Relaxed structures from a DFT study of a Si dangling bond (backed by one Ge, one O and one Si) near the interface of HfO2/SiO2 on Si0.75Ge0.25(001) strained to Si

They can include metastable forms and reference structures, such as a clean host or a free molecule. Learned potentials proposed many of the starting structures, and made any amorphous part.

A reaction's end (Ge22H5Hf33O130Si100, charge +1), relaxed in r2SCAN:
290
Lattice="10.8885 0 0 0 10.8885 0 1.0626 -0.3853 38.1647" pbc="T T T"
O 2.851 2.762 0.098
O 8.32 8.133 0.148
Si 4.058 3.86 0.223
Si 9.485 9.268 0.204
Si 1.6 1.746 0.327
Si 2.007 7.055 0.292
Si 4.079 9.389 0.282
Si 7.213 6.976 0.404
Si 7.512 1.801 0.486
Si 9.152 3.571 0.488
Ge 2.834 0.055 1.544
Si 0.254 8.135 1.502
Si 8.525 0.05 1.636
Si 5.687 2.772 1.611
Si 3.081 5.505 1.638
Ge 5.596 8.177 1.632
Ge 8.312 5.386 1.739
Ge 0.074 2.749 1.767
Si 4.304 1.372 2.939
Ge 1.568 4.207 2.992
Si 9.819 6.786 2.965
Si 1.529 9.518 2.972
Ge 7.028 9.612 2.967
Si 6.925 4.087 3.139
Si 4.345 6.803 3.112
Si 9.775 1.289 3.178
Ge 8.41 8.159 4.347
Si 5.623 0.037 4.373
Ge 2.94 2.735 4.356
Si 8.356 2.708 4.431
Si 0.215 5.5 4.433
Si 2.922 8.195 4.371
Si 5.66 5.47 4.517
Si 0.267 10.838 4.471
Si 1.598 1.364 5.803
Si 6.986 1.36 5.756
Si 4.268 4.101 5.786
Si 9.749 4.089 5.779
Si 1.58 6.844 5.754
Si 7.052 6.828 5.825
Si 4.297 9.543 5.769
Si 9.749 9.515 5.777
Ge 8.365 -0.002 7.143
Ge 5.621 2.712 7.143
Si 2.976 0.038 7.162
Si 0.219 2.724 7.165
Ge 2.92 5.478 7.167
Si 8.427 5.469 7.165
Ge 11.076 8.134 7.164
Si 5.668 8.192 7.171
Si 9.743 1.365 8.537
Si 1.555 4.099 8.549
Ge 7.017 4.115 8.529
Ge 1.577 9.554 8.528
Si 4.304 1.363 8.584
Si 4.328 6.818 8.555
Si 9.733 6.793 8.602
Si 7.019 9.531 8.571
Si 5.699 0.025 9.94
Si 11.039 -0.03 9.903
Si 2.96 2.785 9.898
Si 5.67 5.47 9.938
Ge 8.359 2.7 9.959
Si 11.106 5.44 9.952
Ge 2.968 8.181 9.959
Si 8.372 8.172 9.952
Si 1.574 1.353 11.107
Si 4.359 4.097 11.333
Si 9.71 4.117 11.294
Si 1.564 6.805 11.327
Si 7.009 6.821 11.313
Si 4.385 9.557 11.297
Si 7.005 1.338 11.409
Si 9.703 9.521 11.37
Ge 2.968 0.099 12.522
Ge 11.021 2.578 12.499
Si 3.061 5.572 12.647
Ge 8.35 5.464 12.742
Si 11.114 8.171 12.717
Si 8.332 -0.041 12.805
Si 5.674 2.729 12.789
Ge 5.689 8.187 12.761
Ge 1.747 3.907 13.656
Si 1.653 9.601 13.898
Si 4.279 1.336 14.102
Si 9.758 1.29 14.087
H 0.584 4.969 14.11
Si 9.663 6.945 14.139
Si 6.982 4.105 14.206
Si 4.247 6.917 14.212
Ge 6.991 9.556 14.373
Si 0.534 0.16 15.326
Si 2.635 2.481 15.294
Si 8.692 2.929 15.344
Si 10.728 5.355 15.446
Si 3.247 8.766 15.383
Si 5.023 10.432 15.441
Si 5.826 5.76 15.492
Si 8.178 7.903 15.686
O 1.531 1.386 15.768
O 9.862 4.033 15.807
O 7.041 6.763 15.937
H 1.004 5.612 16.302
O 2.981 3.367 16.593
O 8.177 2.165 16.687
O 11.179 10.226 16.723
H 5.282 -0.028 16.845
O 2.453 8.62 16.84
O 5.074 5.414 16.893
O 8.867 8.118 17.159
Si 1.266 9.348 17.707
O 6.444 3.542 18
O 10.032 5.906 18.044
Si 7.827 2.713 18.178
Si 2.557 3.385 18.164
O 1.034 3.979 18.279
Si 5.294 4.644 18.295
Si 9.767 7.494 18.373
O 11.206 8.23 18.389
O 9.185 3.495 18.648
O 2.659 1.888 18.726
O 3.807 4.208 18.813
Si 10.462 4.51 18.824
O 1.961 10.255 18.843
O 7.407 1.514 19.143
O 5.953 5.553 19.454
Si 2.058 0.749 19.698
O 8.999 7.674 19.802
O 11.443 1.262 20.049
O 6.649 10.065 20.141
Si 7.512 0.539 20.423
O 10.656 4.832 20.372
O 9.113 0.262 20.57
O 2.927 0.571 21.036
Si 6.378 5.184 20.982
Si 10.369 1.029 21.213
O 7.819 4.52 21.245
Si 9.192 7.978 21.398
Hf 5.983 8.802 21.491
O 5.27 4.152 21.595
O 6.378 6.661 21.668
O 10.37 8.946 21.712
O 7.07 1.198 21.817
O 3.239 5.749 21.82
O 10.023 2.425 22.037
Hf 9.697 4.462 22.015
O 4.131 8.222 22.015
O 7.854 8.573 22.212
O 2.845 3.131 22.324
O 9.315 6.58 22.264
O 1.536 7.687 22.307
Si 3.876 4.359 22.357
O 11.003 0.271 22.498
Si 3.002 7.179 22.525
O 5.368 10.28 22.744
Hf 3.146 1.027 22.96
O 11.284 4.805 23.303
Hf 0.679 9.224 23.279
O 2.566 9.947 23.442
Hf 7.569 6.642 23.507
Hf 6.569 0.843 23.711
O 4.896 1.957 23.752
O 1.576 1.801 23.884
O 3.826 4.598 24.01
O 6.46 5.01 23.975
Hf 10.423 1.527 24.128
O 8.851 4.856 24.105
O 8.4 1.979 24.161
O 3.338 7.208 24.199
O 5.865 7.621 24.191
Hf 1.834 3.818 24.338
Hf 4.418 9.194 24.298
O 11.451 7.821 24.815
Hf 10.419 6.027 24.897
O 10.627 10.591 24.896
O 8.721 7.448 24.954
Hf 5.027 5.92 25.144
O 6.208 10.141 25.058
O 3.703 0.326 25.21
Hf 7.489 3.601 25.174
O 10.992 3.063 25.418
O 1.37 5.472 25.623
O 6.575 1.665 25.71
Hf 4.534 2.191 25.892
O 2.707 2.998 26.057
O 5.574 4.005 26.081
Hf 2.143 7.308 26.172
O 3.704 8.763 26.194
O 6.69 6.261 26.477
O 3.747 6.016 26.665
O 8.591 9.76 26.686
O 9.782 5.985 26.769
Hf 6.805 -0.26 26.928
O 1.445 0.764 27.008
Hf 8.288 7.578 26.952
O 1.268 9.107 27.029
Hf 10.509 10.409 26.954
O 7.986 3.747 27.062
Hf 3.006 10.462 27.071
O 9.914 1.443 27.19
Hf 0.928 2.703 27.323
O 4.683 0.87 27.509
O 6.488 8.796 27.719
Hf 6.5 4.904 28.051
O 1.932 6.889 28.229
O 9.962 7.933 28.184
O 7.258 1.12 28.352
O 10.38 3.902 28.361
Hf 8.866 2.483 28.538
O 2.235 3.776 28.478
O 4.898 3.647 28.601
Hf 3.366 5.459 28.652
O 8.012 6.161 28.706
Hf 9.945 5.842 28.915
O 5.214 6.37 29.004
O 2.758 9.708 29.026
O 10.61 10.322 29.034
Hf 0.823 8.499 29.14
Hf 5.591 1.868 29.366
O 0.915 1.854 29.505
O 7.29 3.459 29.561
Hf 5.759 8.309 29.553
O 5.401 10.464 29.814
O 3.722 1.491 30.055
O 11.059 6.924 30.276
O 9.268 1.868 30.432
Hf 2.349 2.954 30.36
O 2.898 5.097 30.538
O 7.375 8.186 30.531
Hf 10.891 0.477 30.746
Hf 3.6 10.346 30.678
O 9.529 4.653 30.895
O 4.393 8.452 31.048
O 0.909 9.348 31.047
O 5.844 2.49 31.396
Hf 7.921 3.23 31.554
O 1.939 0.844 31.76
O 1.047 3.674 31.811
Si 10.568 4.49 32.113
Si 7.702 8.391 32.1
O 3.495 3.366 32.229
O 7.066 4.915 32.232
Hf 11.155 7.854 32.301
O 9.873 0.08 32.436
O 2.384 7.198 32.42
O 9.163 7.83 32.37
O 7.452 9.939 32.469
Hf 2.505 5.17 32.616
Si 4.825 2.586 32.671
O 7.798 1.694 32.792
O 11.225 5.799 32.782
O 6.49 7.577 32.916
O 3.204 9.823 32.857
O 4.255 1.103 33.045
Si 8.399 0.232 33.078
Si 2.741 0.462 33.147
O 4.714 5.928 33.099
Hf 4.045 7.937 33.119
O 9.748 3.571 33.213
Si 6.364 5.924 33.246
O 5.435 3.305 34.005
O 11.195 8.704 34.096
O 1.919 0.768 34.467
O 2.427 5.171 34.581
O 8.256 0.046 34.704
O 7.176 5.824 34.661
Si 9.97 3.419 34.872
O 3.407 7.587 34.979
O 11.498 2.871 35.217
O 8.781 2.491 35.421
O 9.632 4.897 35.419
O 9.253 7.454 35.407
O 3.481 2.53 35.491
Si 5.108 2.782 35.529
Si 10.754 8.119 35.523
Si 1.948 1.95 35.583
Si 8.483 6.043 35.612
Si 2.431 6.424 35.599
Si 7.798 1.222 35.71
O 6.186 1.549 35.671
O 11.814 6.956 35.895
O 5.445 3.776 36.785
O 10.814 9.196 36.775
O 1.855 1.261 37.051
O 2.846 5.849 37.071
O 7.873 5.965 37.12
O 8.12 0.756 37.218
H 5.798 9.579 37.245
H 10.721 3.631 37.342
O 4.025 7.907 37.978

A reaction's end (Ge22H5Hf33O130Si100, charge +1), relaxed in r2SCAN:
290
Lattice="10.8885 0 0 0 10.8885 0 1.0626 -0.3853 38.1647" pbc="T T T"
O 2.84 2.777 0.095
O 8.309 8.147 0.142
Si 4.049 3.872 0.218
Si 9.476 9.28 0.196
Si 1.592 1.758 0.324
Si 1.999 7.066 0.288
Si 4.07 9.4 0.274
Si 7.205 6.988 0.398
Si 7.504 1.812 0.481
Si 9.144 3.582 0.48
Ge 2.827 0.066 1.537
Si 0.244 8.148 1.493
Si 8.517 0.062 1.631
Si 5.678 2.784 1.603
Si 3.072 5.517 1.635
Ge 5.587 8.189 1.625
Ge 8.303 5.398 1.731
Ge 0.065 2.762 1.762
Si 4.294 1.385 2.93
Ge 1.556 4.221 2.988
Si 9.809 6.801 2.954
Si 1.519 9.531 2.963
Ge 7.018 9.625 2.96
Si 6.915 4.1 3.13
Si 4.335 6.817 3.106
Si 9.764 1.304 3.172
Ge 2.931 2.747 4.347
Ge 8.4 8.17 4.338
Si 5.612 0.051 4.365
Si 8.344 2.723 4.423
Si 0.202 5.519 4.425
Si 2.91 8.21 4.363
Si 0.258 -0.036 4.463
Si 5.65 5.482 4.508
Si 6.973 1.375 5.747
Si 1.567 6.861 5.748
Si 1.588 1.378 5.794
Si 4.257 4.113 5.777
Si 9.732 4.111 5.768
Si 7.04 6.842 5.815
Si 9.739 9.528 5.765
Si 4.283 9.56 5.76
Ge 8.354 0.011 7.129
Si 0.208 2.749 7.144
Ge 5.607 2.724 7.138
Si 2.965 0.054 7.158
Ge 2.908 5.491 7.155
Si 8.406 5.483 7.162
Si 5.653 8.205 7.156
Ge 11.066 8.154 7.159
Si 9.733 1.39 8.506
Si 1.544 4.113 8.539
Ge 6.994 4.128 8.531
Si 4.319 6.828 8.541
Ge 1.568 9.573 8.527
Si 4.29 1.38 8.584
Si 9.72 6.809 8.589
Si 7.002 9.545 8.553
Si 5.686 0.035 9.931
Si 11.04 0.026 9.881
Ge 8.349 2.704 9.94
Si 2.945 2.805 9.899
Si 5.632 5.473 9.943
Si 11.093 5.455 9.936
Ge 2.962 8.185 9.948
Si 8.355 8.191 9.932
Si 1.556 1.397 11.127
Si 9.709 4.11 11.268
Si 1.553 6.813 11.313
Si 6.987 6.837 11.29
Si 4.37 9.567 11.287
Si 9.674 9.594 11.31
Si 6.989 1.356 11.396
Si 4.301 4.126 11.359
Ge 2.961 0.114 12.514
Ge 11.026 2.629 12.535
Si 11.109 8.26 12.612
Ge 8.322 5.433 12.69
Si 2.974 5.562 12.708
Si 8.322 -0.012 12.798
Si 5.651 2.739 12.769
Ge 5.671 8.186 12.751
Ge 1.633 3.975 13.827
Si 9.599 7.039 13.93
Si 1.647 9.609 13.886
Si 4.311 1.307 14.093
Si 9.759 1.305 14.085
Si 6.966 4.099 14.19
Si 4.233 6.913 14.204
Ge 7.016 9.529 14.352
H 10.738 6.313 14.737
Si 0.535 0.161 15.324
Si 2.673 2.449 15.259
Si 8.683 2.943 15.335
Si 11.148 4.924 15.421
Si 3.247 8.761 15.371
Si 5.05 10.402 15.427
Si 5.821 5.755 15.478
Si 8.21 7.863 15.67
O 1.558 1.365 15.759
O 9.792 4.121 15.788
O 7.056 6.744 15.899
H 0.883 5.692 16.506
O 3.028 3.309 16.585
O 8.182 2.181 16.682
O 11.176 10.224 16.72
H 5.304 -0.049 16.829
O 2.455 8.629 16.829
O 5.092 5.411 16.89
O 8.919 8.051 17.126
Si 1.267 9.347 17.703
O 6.46 3.541 18.019
Si 2.581 3.353 18.148
Si 7.84 2.705 18.185
O 1.042 3.935 18.241
O 10.043 5.883 18.16
Si 5.303 4.64 18.295
Si 9.788 7.471 18.39
O 11.22 8.221 18.388
O 2.679 1.87 18.743
O 9.209 3.459 18.663
O 3.813 4.201 18.8
O 1.958 10.248 18.845
Si 10.488 4.469 18.855
O 7.416 1.492 19.133
O 5.948 5.556 19.456
Si 2.062 0.736 19.709
O 8.994 7.714 19.798
O 0.561 1.26 20.057
O 6.655 10.055 20.143
Si 7.518 0.529 20.423
O 10.727 4.727 20.408
O 9.119 0.254 20.579
O 2.929 0.55 21.046
Si 6.386 5.176 20.979
Si 10.376 1.019 21.223
O 7.829 4.51 21.227
Si 9.19 7.979 21.399
Hf 5.987 8.793 21.492
O 5.279 4.144 21.596
O 6.388 6.652 21.669
O 10.371 8.937 21.728
O 7.071 1.193 21.814
O 3.244 5.738 21.823
Hf 9.701 4.445 22.024
O 4.136 8.211 22.019
O 10.02 2.405 22.058
O 9.311 6.567 22.243
O 7.856 8.568 22.222
O 2.853 3.119 22.326
O 1.541 7.677 22.31
Si 3.883 4.348 22.357
O 11.019 0.261 22.502
Si 3.007 7.168 22.527
O 5.373 10.271 22.745
Hf 3.149 1.017 22.967
O 11.288 4.8 23.311
Hf 0.685 9.214 23.287
Hf 7.576 6.635 23.508
O 2.574 9.935 23.45
Hf 6.573 0.836 23.709
O 4.901 1.949 23.752
O 1.581 1.795 23.891
O 3.833 4.587 24.012
O 6.466 5.002 23.975
Hf 10.427 1.518 24.133
O 8.855 4.85 24.108
O 8.402 1.97 24.166
O 3.344 7.197 24.202
O 5.872 7.612 24.193
Hf 1.84 3.811 24.34
Hf 4.426 9.184 24.299
O 11.457 7.809 24.82
Hf 10.426 6.016 24.905
O 10.63 10.58 24.898
O 8.73 7.441 24.954
Hf 5.032 5.911 25.143
O 6.21 10.135 25.058
O 3.705 0.323 25.212
Hf 7.492 3.593 25.176
O 10.993 3.058 25.42
O 1.376 5.463 25.631
O 6.577 1.658 25.712
Hf 4.537 2.186 25.892
O 2.71 2.992 26.06
O 5.579 3.999 26.083
Hf 2.15 7.301 26.175
O 3.709 8.758 26.194
O 6.695 6.256 26.477
O 3.755 6.01 26.667
O 8.593 9.754 26.686
O 9.784 5.977 26.774
Hf 6.807 -0.265 26.928
O 1.446 0.759 27.008
Hf 8.291 7.573 26.952
O 1.272 9.102 27.029
Hf 10.511 10.402 26.956
O 7.989 3.742 27.064
Hf 3.008 10.458 27.069
O 9.914 1.436 27.189
Hf 0.93 2.698 27.323
O 4.684 0.867 27.511
O 6.489 8.792 27.718
Hf 6.502 4.9 28.052
O 1.937 6.886 28.232
O 9.966 7.929 28.182
O 7.259 1.115 28.354
O 10.381 3.896 28.363
Hf 8.868 2.478 28.538
O 2.235 3.771 28.48
O 4.899 3.644 28.601
Hf 3.37 5.453 28.653
O 8.014 6.159 28.707
Hf 9.946 5.837 28.916
O 5.217 6.367 29.007
O 2.76 9.705 29.026
O 10.611 10.317 29.036
Hf 0.826 8.495 29.139
Hf 5.591 1.864 29.365
O 0.915 1.85 29.505
O 7.291 3.455 29.561
Hf 5.759 8.307 29.551
O 5.402 10.462 29.815
O 3.722 1.489 30.055
O 11.061 6.921 30.276
O 9.269 1.865 30.433
Hf 2.348 2.95 30.361
O 2.899 5.094 30.539
O 7.376 8.187 30.528
Hf 10.891 0.473 30.746
Hf 3.599 10.344 30.678
O 9.528 4.653 30.894
O 4.392 8.45 31.047
O 0.912 9.346 31.047
O 5.843 2.489 31.396
Hf 7.92 3.228 31.553
O 1.939 0.843 31.76
O 1.045 3.673 31.81
Si 10.567 4.49 32.112
Si 7.701 8.389 32.098
O 3.492 3.363 32.231
O 7.064 4.914 32.228
Hf 11.154 7.852 32.299
O 9.871 0.078 32.437
O 2.383 7.196 32.419
O 9.162 7.828 32.368
O 7.451 9.938 32.468
Hf 2.504 5.168 32.616
Si 4.824 2.585 32.67
O 7.796 1.692 32.791
O 11.223 5.798 32.782
O 6.487 7.576 32.912
O 3.204 9.822 32.857
O 4.255 1.102 33.047
Si 8.397 0.231 33.078
Si 2.741 0.461 33.147
O 4.712 5.926 33.097
Hf 4.044 7.936 33.116
O 9.743 3.572 33.211
Si 6.362 5.922 33.242
O 5.433 3.308 34.002
O 11.194 8.707 34.091
O 1.917 0.768 34.466
O 2.423 5.173 34.581
O 8.251 0.047 34.703
O 7.174 5.824 34.657
Si 9.966 3.421 34.87
O 3.405 7.589 34.977
O 11.494 2.873 35.212
O 8.777 2.493 35.419
O 9.628 4.899 35.417
O 9.25 7.457 35.401
O 3.477 2.533 35.488
Si 5.104 2.787 35.526
Si 10.75 8.124 35.518
Si 1.944 1.954 35.58
Si 8.479 6.047 35.608
Si 2.427 6.428 35.596
Si 7.793 1.225 35.707
O 6.181 1.554 35.67
O 11.811 6.962 35.894
O 5.439 3.784 36.78
O 10.806 9.204 36.767
O 1.848 1.268 37.048
O 2.841 5.854 37.069
O 7.867 5.974 37.115
O 8.114 0.76 37.216
H 5.788 9.589 37.236
H 10.716 3.643 37.336
O 4.016 7.918 37.971

A reaction's end (Ge22H5Hf33O130Si100, charge +1), relaxed in HSE06:
290
Lattice="10.8885 0 0 0 10.8885 0 1.0626 -0.3853 38.1647" pbc="T T T"
O 2.852 2.751 0.123
Si 4.056 3.847 0.238
O 8.324 8.126 0.175
Si 9.487 9.259 0.217
Si 1.604 1.734 0.341
Si 2.008 7.056 0.298
Si 4.077 9.386 0.294
Si 7.214 6.973 0.416
Si 7.506 1.793 0.504
Si 9.142 3.557 0.509
Si 0.255 8.128 1.513
Ge 2.835 0.048 1.561
Si 8.523 0.041 1.644
Si 5.684 2.765 1.627
Si 3.079 5.5 1.641
Ge 5.593 8.171 1.642
Ge 0.07 2.739 1.776
Ge 8.308 5.378 1.752
Si 4.304 1.365 2.952
Ge 1.565 4.203 2.994
Si 9.82 6.779 2.971
Si 1.527 9.51 2.983
Ge 7.026 9.606 2.974
Si 4.342 6.792 3.119
Si 9.772 1.278 3.186
Si 6.92 4.08 3.15
Ge 8.409 8.151 4.349
Si 5.621 0.03 4.38
Ge 2.936 2.73 4.359
Si 8.354 2.701 4.433
Si 0.212 5.492 4.437
Si 2.921 8.188 4.375
Si 5.657 5.463 4.524
Si 0.265 10.83 4.479
Si 1.595 1.359 5.806
Si 6.984 1.355 5.756
Si 4.264 4.095 5.788
Si 9.747 4.082 5.779
Si 1.577 6.837 5.753
Si 7.05 6.822 5.828
Si 4.295 9.536 5.771
Si 9.746 9.508 5.779
Ge 8.363 -0.007 7.142
Ge 5.618 2.705 7.141
Si 2.975 0.033 7.16
Si 0.216 2.718 7.163
Ge 2.917 5.473 7.166
Si 8.426 5.463 7.163
Ge 11.074 8.126 7.162
Si 5.666 8.186 7.17
Si 9.742 1.36 8.534
Si 1.551 4.093 8.546
Ge 7.015 4.109 8.525
Ge 1.575 9.549 8.523
Si 4.301 1.357 8.583
Si 4.327 6.813 8.551
Si 9.73 6.785 8.599
Si 7.016 9.525 8.568
Si 5.697 0.02 9.934
Si 11.035 -0.035 9.895
Si 2.957 2.782 9.892
Si 11.105 5.434 9.946
Si 5.666 5.465 9.93
Si 8.369 8.168 9.943
Ge 8.357 2.694 9.955
Ge 2.967 8.177 9.954
Si 1.569 1.349 11.093
Si 4.356 4.094 11.323
Si 9.707 4.114 11.286
Si 1.561 6.8 11.32
Si 7.004 6.817 11.299
Si 4.384 9.553 11.29
Si 7.001 1.332 11.403
Si 9.7 9.517 11.359
Ge 2.965 0.097 12.509
Ge 11.016 2.57 12.485
Si 3.063 5.572 12.636
Ge 8.345 5.463 12.725
Si 11.11 8.167 12.704
Si 8.33 -0.048 12.792
Si 5.669 2.727 12.776
Ge 5.689 8.182 12.751
Ge 1.747 3.903 13.637
Si 1.65 9.596 13.882
Si 4.276 1.334 14.087
Si 9.753 1.283 14.073
H 0.574 4.976 14.063
Si 9.657 6.943 14.122
Si 6.977 4.105 14.185
Si 4.248 6.915 14.203
Ge 6.992 9.549 14.358
Si 0.534 0.157 15.306
Si 2.632 2.478 15.28
Si 8.683 2.925 15.321
Si 10.724 5.343 15.407
Si 3.248 8.767 15.362
Si 5.024 10.428 15.416
Si 5.83 5.758 15.48
O 1.525 1.386 15.736
Si 8.179 7.898 15.677
O 9.853 4.028 15.765
O 7.043 6.76 15.919
H 0.992 5.593 16.274
O 2.97 3.36 16.58
O 8.168 2.173 16.668
O 11.19 10.23 16.705
H 5.28 -0.035 16.82
O 2.464 8.633 16.823
O 5.09 5.403 16.881
O 8.871 8.111 17.147
Si 1.276 9.355 17.689
O 6.444 3.533 18.003
O 10.044 5.914 18.043
Si 2.552 3.388 18.15
Si 7.832 2.714 18.163
O 1.037 3.992 18.27
Si 5.298 4.637 18.286
Si 9.778 7.5 18.361
O 11.214 8.237 18.363
O 9.186 3.506 18.617
O 2.641 1.895 18.718
O 3.808 4.204 18.79
Si 10.463 4.515 18.812
O 1.963 10.261 18.83
O 7.43 1.513 19.13
O 5.947 5.543 19.449
Si 2.051 0.752 19.688
O 9.022 7.689 19.793
O 11.435 1.25 20.045
O 6.646 10.073 20.128
Si 7.511 0.542 20.414
O 10.642 4.813 20.363
O 9.108 0.261 20.578
O 2.922 0.586 21.022
Si 6.368 5.185 20.98
Si 10.366 1.027 21.213
O 7.804 4.525 21.253
Si 9.192 7.975 21.393
Hf 5.979 8.803 21.471
O 5.256 4.164 21.597
O 6.365 6.663 21.659
O 10.357 8.94 21.743
O 7.06 1.199 21.803
O 3.229 5.761 21.829
O 10.022 2.421 22.035
Hf 9.688 4.463 22.011
O 4.134 8.227 22.013
O 9.304 6.574 22.249
O 7.846 8.56 22.191
O 2.84 3.148 22.332
O 1.542 7.706 22.308
Si 3.867 4.374 22.362
O 11.001 0.273 22.496
Si 3.004 7.194 22.528
O 5.39 10.265 22.744
Hf 3.13 1.038 22.947
O 11.264 4.801 23.308
Hf 0.683 9.233 23.287
O 2.575 9.96 23.436
Hf 7.56 6.645 23.498
Hf 6.567 0.847 23.699
O 4.881 1.942 23.742
O 1.568 1.816 23.872
O 3.822 4.609 24.012
O 6.456 5.017 23.985
Hf 10.422 1.539 24.121
O 8.841 4.863 24.1
O 8.394 1.988 24.157
O 3.339 7.222 24.199
O 5.864 7.619 24.199
Hf 1.828 3.828 24.343
Hf 4.423 9.203 24.299
O 11.448 7.829 24.817
Hf 10.411 6.034 24.893
O 8.715 7.441 24.949
O 10.629 10.61 24.898
O 6.207 10.156 25.06
O 3.698 0.327 25.221
Hf 7.481 3.609 25.179
Hf 5.027 5.922 25.153
O 10.994 3.061 25.421
O 1.363 5.484 25.613
O 6.565 1.678 25.691
Hf 4.526 2.187 25.878
O 2.701 3.001 26.05
O 5.568 4.007 26.086
Hf 2.141 7.314 26.174
O 3.696 8.772 26.191
O 6.686 6.263 26.486
O 3.739 6.026 26.668
O 8.597 9.763 26.685
O 9.777 5.993 26.767
Hf 6.812 -0.254 26.926
O 1.447 0.768 27.018
Hf 8.29 7.577 26.952
O 1.268 9.115 27.035
Hf 10.515 10.423 26.956
O 7.973 3.75 27.07
Hf 3.006 10.466 27.08
O 9.92 1.452 27.204
Hf 0.926 2.705 27.328
O 4.683 0.886 27.506
O 6.5 8.81 27.726
Hf 6.5 4.914 28.061
O 1.928 6.893 28.227
O 9.963 7.926 28.186
O 7.251 1.134 28.345
O 10.375 3.908 28.363
Hf 8.862 2.492 28.543
O 2.235 3.776 28.48
O 4.902 3.667 28.622
Hf 3.366 5.463 28.654
O 8.014 6.169 28.706
Hf 9.947 5.851 28.912
O 5.207 6.387 29.006
O 2.76 9.71 29.036
O 10.613 10.321 29.032
Hf 0.821 8.503 29.141
Hf 5.589 1.876 29.367
O 0.914 1.861 29.519
O 7.29 3.46 29.572
Hf 5.764 8.323 29.558
O 5.397 10.47 29.805
O 3.726 1.498 30.06
O 11.056 6.928 30.276
O 9.259 1.862 30.43
Hf 2.351 2.96 30.365
O 2.889 5.095 30.537
O 7.375 8.205 30.542
Hf 10.886 0.477 30.745
Hf 3.604 10.355 30.684
O 9.538 4.637 30.92
O 0.895 9.348 31.047
O 4.408 8.471 31.059
O 5.852 2.483 31.407
Hf 7.924 3.229 31.563
O 1.942 0.836 31.763
O 1.062 3.676 31.826
Si 10.581 4.483 32.132
Si 7.712 8.399 32.107
O 3.509 3.378 32.223
O 7.073 4.91 32.254
Hf 11.158 7.853 32.305
O 9.877 0.088 32.44
O 2.397 7.202 32.425
O 9.17 7.838 32.368
O 7.464 9.943 32.486
Hf 2.515 5.177 32.618
Si 4.827 2.587 32.675
O 7.814 1.698 32.803
O 11.24 5.799 32.778
O 6.506 7.58 32.923
O 3.211 9.829 32.861
O 4.247 1.109 33.043
Si 8.41 0.237 33.089
O 4.732 5.942 33.109
Hf 4.056 7.942 33.125
Si 2.74 0.463 33.151
O 9.777 3.571 33.242
Si 6.38 5.931 33.258
O 5.426 3.296 34.016
O 11.191 8.695 34.104
O 1.921 0.771 34.469
O 2.44 5.186 34.581
O 8.268 0.05 34.713
O 7.189 5.833 34.672
Si 9.987 3.414 34.898
O 3.422 7.596 34.984
O 11.511 2.867 35.251
O 8.803 2.48 35.438
O 9.631 4.887 35.445
O 9.268 7.443 35.424
O 3.489 2.512 35.509
Si 5.113 2.769 35.539
Si 10.763 8.115 35.534
Si 1.957 1.938 35.6
Si 8.49 6.04 35.629
Si 2.447 6.434 35.601
Si 7.81 1.222 35.721
O 6.2 1.548 35.672
O 11.833 6.964 35.901
O 5.446 3.753 36.802
O 10.816 9.184 36.791
O 1.871 1.239 37.061
O 2.856 5.859 37.073
O 7.875 5.97 37.132
O 8.116 0.761 37.232
H 5.796 9.577 37.258
H 10.702 3.614 37.36
O 4.019 7.912 37.995
